Relaxed point defects in Pt5Ge (C2/m)

Each is one defect in a periodic cell, named by the atoms that it adds and removes. Nearby atoms may have rearranged, and its site needn't be the most stable one. Unless it was free, the lattice is the bulk crystal's, which may come from another functional.

One interstitial H atom (Ge6HPt30), relaxed in r2SCAN with the lattice free:
37
Lattice="8.3645 -3.8223 0.0082 8.3645 -11.4668 0.0082 6.5624 0 -8.6908" pbc="T T T"
Pt 18.429 -11.483 -7.42
Pt 15.64 -7.65 -7.439
Pt 12.901 -3.798 -7.302
Ge 15.99 -11.472 -6.904
Ge 13.208 -7.672 -6.883
Ge 10.379 -3.818 -6.847
Pt 17.223 -13.445 -5.853
Pt 11.652 -5.816 -5.856
Pt 8.871 -5.675 -5.872
Pt 6.084 -1.859 -5.864
Pt 14.462 -9.623 -5.844
Pt 11.645 -9.476 -5.845
Pt 13.032 -11.471 -4.401
Pt 10.238 -7.647 -4.411
Pt 7.462 -3.829 -4.429
Pt 15.87 -11.469 -4.276
Pt 13.076 -7.649 -4.286
Pt 10.281 -3.829 -4.266
Pt 6.098 -1.831 -2.85
Pt 17.249 -13.445 -2.826
Pt 14.456 -9.638 -2.831
Pt 11.659 -9.503 -2.831
Pt 11.646 -5.801 -2.843
Pt 8.872 -5.675 -2.823
Ge 12.9 -11.495 -1.804
Ge 10.118 -7.65 -1.783
Ge 7.364 -3.818 -1.848
Pt 4.843 -3.798 -1.393
Pt 7.679 -7.661 -1.267
Pt 10.468 -11.472 -1.248
Pt 13.955 -12.919 0.006
Pt 8.358 -10.062 -0.008
Pt 11.164 -9.063 0.007
Pt 5.59 -6.302 -0.002
Pt 8.382 -5.241 -0.003
H 5.59 -4.51 -0.002
Pt 2.823 -2.418 0.003

One interstitial B atom (BGe12Pt60), relaxed in r2SCAN with the lattice free:
73
Lattice="-3.7578 3.824 8.689 -11.1574 -0.0169 -0.0266 -8.3858 -11.4875 -0.0264" pbc="T T T"
Pt -8.359 -10.051 0.013
Pt -16.737 -9.09 -0.016
Pt -11.159 -9.081 -0.027
Pt -11.169 -6.252 -0.024
Pt -5.591 -6.243 -0.014
Pt -11.145 -1.423 -0.003
Pt -13.284 -7.663 1.204
Pt -10.45 -3.827 1.22
Pt -4.895 -3.837 1.217
Pt -7.687 -0.05 1.227
Pt -7.658 -7.653 1.26
Pt -2.076 -0.021 1.255
Ge -12.888 -3.841 1.731
Ge -7.33 -3.836 1.746
Ge -4.505 -0.077 1.684
Ge -15.7 -7.66 1.772
Ge -10.086 -7.644 1.755
Ge -10.103 -0.016 1.796
Pt -14.465 -9.744 2.706
Pt -11.64 -9.508 2.736
Pt -20.032 -9.655 2.792
Pt -17.234 -9.53 2.797
Pt -17.235 -5.815 2.786
Pt -11.638 -5.797 2.764
Pt -8.858 -5.661 2.797
Pt -14.452 -5.641 2.76
Pt -14.434 -2.034 2.77
Pt -8.866 -2.016 2.8
Pt -11.654 -1.87 2.806
Pt -6.091 -1.871 2.776
Pt -18.644 -7.668 4.222
Pt -13.08 -7.529 4.244
Pt -15.863 -3.836 4.229
Pt -10.28 -3.844 4.246
Pt -7.507 -0.05 4.266
Pt -13.059 -0.034 4.258
B -4.669 1.905 4.333
Pt -15.822 -7.661 4.355
Pt -10.216 -7.628 4.374
Pt -13.018 -3.859 4.384
Pt -7.443 -3.835 4.394
Pt -4.644 -0.149 4.396
Pt -10.237 -0.027 4.391
Pt -17.227 -5.825 5.808
Pt -14.447 -5.661 5.844
Pt -8.857 -5.662 5.84
Pt -8.866 -2.018 5.843
Pt -11.646 -1.88 5.827
Pt -11.646 1.835 5.817
Pt -8.849 1.96 5.821
Pt -11.632 -5.808 5.864
Pt -14.429 -2.054 5.854
Pt -6.086 -1.881 5.876
Pt -6.083 1.829 5.904
Pt -3.259 2.066 5.934
Ge -18.777 -7.679 6.818
Ge -13.181 -0.035 6.841
Ge -15.993 -3.854 6.883
Ge -10.393 -3.843 6.894
Ge -7.637 -0.034 6.885
Ge -13.218 -7.601 6.956
Pt -15.648 -7.657 7.385
Pt -21.194 -7.645 7.387
Pt -18.431 -3.868 7.394
Pt -12.829 -3.841 7.423
Pt -15.596 -0.033 7.41
Pt -10.065 -0.025 7.38
Pt -17.736 -6.272 8.616
Pt -17.712 -1.443 8.638
Pt -12.144 1.395 8.629
Pt -9.365 2.373 8.627
Pt -12.132 -1.435 8.654
Pt -6.564 1.402 8.667

One interstitial C atom (CGe12Pt60), relaxed in r2SCAN with the lattice free:
73
Lattice="-3.7562 3.83 8.6806 -11.1654 0.004 -0.0422 -8.37 -11.4794 -0.0332" pbc="T T T"
Pt -8.338 -10.029 0.001
Pt -11.169 -9.088 -0.034
Pt -11.171 -6.255 0
Pt -13.941 -5.258 -0.021
Pt -2.764 -2.433 0.036
Pt -11.134 -1.406 -0.028
Pt -13.298 -7.702 1.217
Pt -7.679 -7.634 1.243
Pt -10.433 -3.788 1.215
Pt -4.888 -3.823 1.223
Pt -7.702 -0.046 1.162
Pt -2.035 -0.001 1.267
Ge -15.723 -7.6 1.653
Ge -7.332 -3.802 1.735
Ge -4.451 -0.061 1.678
Ge -10.109 -7.667 1.766
Ge -12.874 -3.824 1.763
Ge -10.101 0.022 1.776
Pt -14.469 -9.827 2.607
Pt -17.192 -9.441 2.733
Pt -17.256 -5.768 2.736
Pt -20.008 -9.617 2.775
Pt -11.655 -9.516 2.777
Pt -11.609 -5.754 2.77
Pt -14.449 -5.664 2.759
Pt -8.853 -5.645 2.793
Pt -14.44 -1.982 2.779
Pt -8.852 -1.987 2.78
Pt -11.645 -1.833 2.797
Pt -6.07 -1.843 2.779
Pt -18.654 -7.612 4.207
Pt -12.972 -7.57 4.216
Pt -15.857 -3.818 4.205
Pt -10.272 -3.806 4.24
Pt -13.072 0.011 4.231
Pt -7.491 -0.049 4.248
C -14.443 -8.835 4.281
Pt -15.898 -7.552 4.365
Pt -10.212 -7.625 4.36
Pt -13.029 -3.832 4.37
Pt -7.436 -3.798 4.386
Pt -4.63 -0.053 4.392
Pt -10.215 0.014 4.356
Pt -11.63 -5.787 5.842
Pt -17.263 -5.723 5.806
Pt -14.444 -5.653 5.835
Pt -8.853 -5.648 5.821
Pt -14.439 -2.01 5.817
Pt -8.85 -1.969 5.825
Pt -11.652 -1.832 5.804
Pt -11.646 1.862 5.777
Pt -8.834 1.973 5.819
Pt -6.051 -1.846 5.863
Pt -3.293 2.015 5.863
Pt -6.024 1.659 5.991
Ge -18.766 -7.66 6.789
Ge -10.41 -3.805 6.849
Ge -13.182 0.005 6.815
Ge -13.141 -7.602 6.915
Ge -15.985 -3.816 6.875
Ge -7.667 -0.05 6.963
Pt -21.204 -7.639 7.316
Pt -15.559 -7.691 7.374
Pt -18.44 -3.786 7.39
Pt -12.846 -3.813 7.388
Pt -15.576 -0.053 7.423
Pt -10.087 0.01 7.359
Pt -17.702 -6.259 8.556
Pt -20.521 -5.238 8.582
Pt -9.394 -2.378 8.631
Pt -12.147 -1.411 8.644
Pt -12.133 1.421 8.592
Pt -9.333 2.393 8.616

One interstitial S atom (Ge12Pt60S), relaxed in r2SCAN with the lattice free:
73
Lattice="-3.7426 3.8352 8.7161 -11.2091 0.0145 -0.0843 -8.3919 -11.4834 -0.0619" pbc="T T T"
Pt -8.342 -9.993 -0.024
Pt -11.196 -6.277 0.028
Pt -11.151 -1.373 -0.035
Pt -13.893 -5.3 0.065
Pt -2.686 -2.455 0.146
Pt -7.781 -0.035 1.024
Pt -13.376 -7.792 1.191
Pt -7.712 -7.607 1.236
Pt -10.435 -3.755 1.208
Pt -4.888 -3.838 1.168
Pt -1.975 0.029 1.288
Ge -15.794 -7.539 1.542
Ge -4.383 -0.133 1.487
Ge -7.349 -3.79 1.68
Ge -10.133 -7.687 1.754
Ge -12.875 -3.818 1.82
Ge -10.123 0.081 1.759
Pt -14.458 -10.049 2.382
Pt -17.153 -9.35 2.638
Pt -20.048 -9.604 2.725
Pt -11.684 -9.547 2.713
Pt -17.307 -5.727 2.679
Pt -8.858 -1.961 2.722
Pt -14.489 -1.928 2.749
Pt -6.07 -1.839 2.689
Pt -14.498 -5.727 2.794
Pt -11.57 -5.694 2.782
Pt -8.841 -5.595 2.789
Pt -11.662 -1.793 2.794
Pt -12.87 -7.528 4.127
Pt -15.903 -3.779 4.142
Pt -18.736 -7.581 4.164
Pt -10.269 -3.74 4.247
Pt -7.499 -0.111 4.209
Pt -13.128 0.048 4.219
S -14.509 -8.941 4.266
Pt -10.197 -7.628 4.329
Pt -13.078 -3.819 4.349
Pt -10.208 0.048 4.318
Pt -7.444 -3.711 4.374
Pt -4.629 -0.119 4.412
Pt -16.083 -7.466 4.46
Pt -11.688 1.878 5.729
Pt -11.653 -5.759 5.822
Pt -14.503 -5.658 5.809
Pt -17.351 -5.575 5.752
Pt -8.871 -5.609 5.8
Pt -14.49 -2.027 5.818
Pt -11.689 -1.808 5.769
Pt -8.85 1.938 5.845
Pt -8.829 -1.9 5.851
Pt -6.052 -1.829 5.947
Pt -3.392 2.046 5.922
Pt -6.103 1.391 6.185
Ge -18.835 -7.649 6.701
Ge -10.444 -3.777 6.824
Ge -13.215 0.031 6.769
Ge -13.118 -7.557 6.924
Ge -16.02 -3.785 6.895
Pt -21.278 -7.616 7.226
Ge -7.76 -0.138 7.269
Pt -10.187 0.027 7.31
Pt -15.507 -7.775 7.384
Pt -12.88 -3.794 7.378
Pt -18.502 -3.731 7.411
Pt -15.55 -0.083 7.494
Pt -17.73 -6.269 8.414
Pt -20.595 -5.207 8.509
Pt -14.947 -5.27 8.613
Pt -9.461 -2.36 8.617
Pt -12.19 -1.393 8.638
Pt -12.178 1.438 8.553
Pt -9.383 2.38 8.564

One interstitial F atom (FGe12Pt60), relaxed in r2SCAN with the lattice free:
73
Lattice="-3.6834 3.8757 8.7212 -11.147 -0.0321 -0.1152 -8.3939 -11.5393 -0.1514" pbc="T T T"
Pt -8.273 -5.262 -0.065
Pt -11.139 -1.459 -0.113
Pt -10.861 -6.196 0.096
Pt -10.851 -9.041 0.323
Pt -13.156 -7.726 1.002
Pt -7.64 -0.05 1.146
Pt -7.582 -7.699 1.187
Pt -10.422 -3.77 1.222
Pt -4.896 -3.831 1.173
Pt -2.097 -0.066 1.221
Ge -15.614 -7.735 1.505
Ge -12.88 -3.845 1.64
Ge -7.29 -3.808 1.729
Ge -10.082 -0.077 1.682
Ge -4.515 -0.025 1.665
Ge -9.919 -7.611 1.926
Pt -14.41 -9.759 2.503
Pt -14.396 -5.693 2.535
Pt -20.003 -9.815 2.586
Pt -17.227 -9.646 2.553
Pt -17.163 -5.888 2.614
Pt -14.407 -2.038 2.696
Pt -6.017 -1.821 2.749
Pt -11.65 -9.714 2.798
Pt -11.64 -5.776 2.77
Pt -8.805 -5.612 2.773
Pt -8.82 -1.985 2.769
Pt -11.642 -1.852 2.759
Pt -18.646 -7.798 3.995
Pt -13.05 -7.798 3.982
Pt -15.816 -7.85 4.063
Pt -15.8 -3.909 4.087
Pt -10.278 -3.808 4.214
Pt -13.038 -0.066 4.241
Pt -7.44 0.017 4.193
Pt -10.259 -7.715 4.33
Pt -13.038 -3.867 4.345
Pt -7.378 -3.854 4.316
Pt -10.192 -0.03 4.356
Pt -4.622 -0.015 4.421
Pt -14.385 -5.999 5.333
Pt -17.248 -5.982 5.531
Pt -8.883 -5.713 5.711
Pt -6.044 -1.875 5.685
Pt -11.681 -5.84 5.764
Pt -14.416 -2.054 5.815
Pt -8.823 -1.987 5.767
Pt -11.624 -1.85 5.79
Pt -11.603 1.818 5.79
Pt -6.004 1.846 5.821
Pt -8.81 1.965 5.771
Pt -3.26 2.01 5.92
Ge -18.722 -7.731 6.642
Ge -13.147 -7.668 6.801
Ge -10.288 -3.852 6.801
Ge -13.103 -0.031 6.842
Ge -7.534 0.018 6.795
F -15.329 -4.766 6.929
Pt -18.437 -3.979 7.088
Pt -21.144 -7.709 7.19
Pt -15.572 -7.739 7.199
Ge -16.181 -3.168 7.337
Pt -12.659 -3.804 7.4
Pt -15.51 -0.011 7.37
Pt -9.955 0.008 7.363
Pt -17.638 -6.286 8.392
Pt -20.402 -5.305 8.486
Pt -17.682 -1.406 8.48
Pt -12.018 -6.242 8.572
Pt -9.233 -2.4 8.607
Pt -12.04 1.427 8.614
Pt -9.255 2.426 8.608
Pt -6.475 1.426 8.667

One interstitial Al atom (AlGe12Pt60), relaxed in r2SCAN with the lattice free:
73
Lattice="-3.7521 3.8484 8.678 -11.2139 0.0051 -0.0708 -8.4049 -11.5246 -0.0578" pbc="T T T"
Pt -14.04 -5.27 -0.064
Pt -14.101 -10.055 0.048
Pt -16.851 -9.052 -0.039
Pt -11.265 -6.255 -0.048
Pt -5.672 -6.253 -0.008
Pt -8.475 -5.296 -0.038
Pt -8.462 -2.503 -0.013
Pt -5.672 -1.465 0.064
Pt -2.077 0.02 1.142
Pt -13.359 -7.666 1.231
Pt -7.752 -7.671 1.24
Pt -10.573 -3.872 1.202
Pt -4.927 -3.866 1.234
Ge -10.196 -7.696 1.669
Ge -15.791 -7.65 1.748
Ge -13.017 -3.838 1.703
Pt -7.686 0.032 1.65
Ge -7.393 -3.887 1.76
Ge -10.212 0.016 1.777
Ge -4.534 0.023 1.753
Pt -20.168 -9.67 2.693
Pt -11.743 -9.533 2.734
Pt -17.345 -5.812 2.712
Pt -14.538 -1.934 2.668
Pt -11.758 -1.856 2.718
Pt -17.373 -9.465 2.762
Pt -11.766 -5.836 2.775
Pt -14.539 -5.681 2.784
Pt -8.977 -5.691 2.783
Pt -8.982 -2.046 2.786
Pt -6.148 -1.924 2.809
Pt -14.539 -9.606 2.886
Pt -18.793 -7.64 4.127
Pt -15.94 -3.766 4.128
Pt -10.388 -3.835 4.215
Pt -13.172 -0.019 4.155
Pt -13.175 -7.667 4.277
Pt -10.312 -7.684 4.301
Pt -13.145 -3.779 4.313
Pt -10.341 -0.052 4.329
Pt -7.533 -0.095 4.316
Pt -15.909 -7.638 4.364
Pt -7.552 -3.818 4.362
Pt -4.73 -0.053 4.357
Pt -17.313 -5.614 5.633
Pt -11.806 -5.754 5.724
Pt -8.927 1.819 5.693
Pt -14.541 -5.643 5.808
Pt -14.524 -1.973 5.787
Pt -11.735 -1.851 5.804
Pt -11.763 1.83 5.803
Pt -3.392 1.907 5.753
Pt -8.957 -5.672 5.863
Pt -8.935 -2.013 5.851
Pt -6.106 -1.875 5.869
Pt -6.137 1.844 5.867
Ge -18.153 -7.654 6.483
Ge -10.905 -7.691 6.816
Ge -16.065 -3.789 6.835
Ge -13.248 -0.012 6.804
Ge -10.455 -3.825 6.856
Ge -7.682 -0.041 6.931
Al -13.509 -7.675 6.953
Pt -15.86 -7.66 7.397
Pt -18.53 -3.823 7.367
Pt -12.905 -3.838 7.377
Pt -15.698 0.01 7.352
Pt -10.127 -0.013 7.391
Pt -20.077 -7.704 7.745
Pt -12.106 -6.246 8.612
Pt -15.046 -5.258 8.589
Pt -6.6 1.441 8.629
Pt -14.914 2.427 8.591
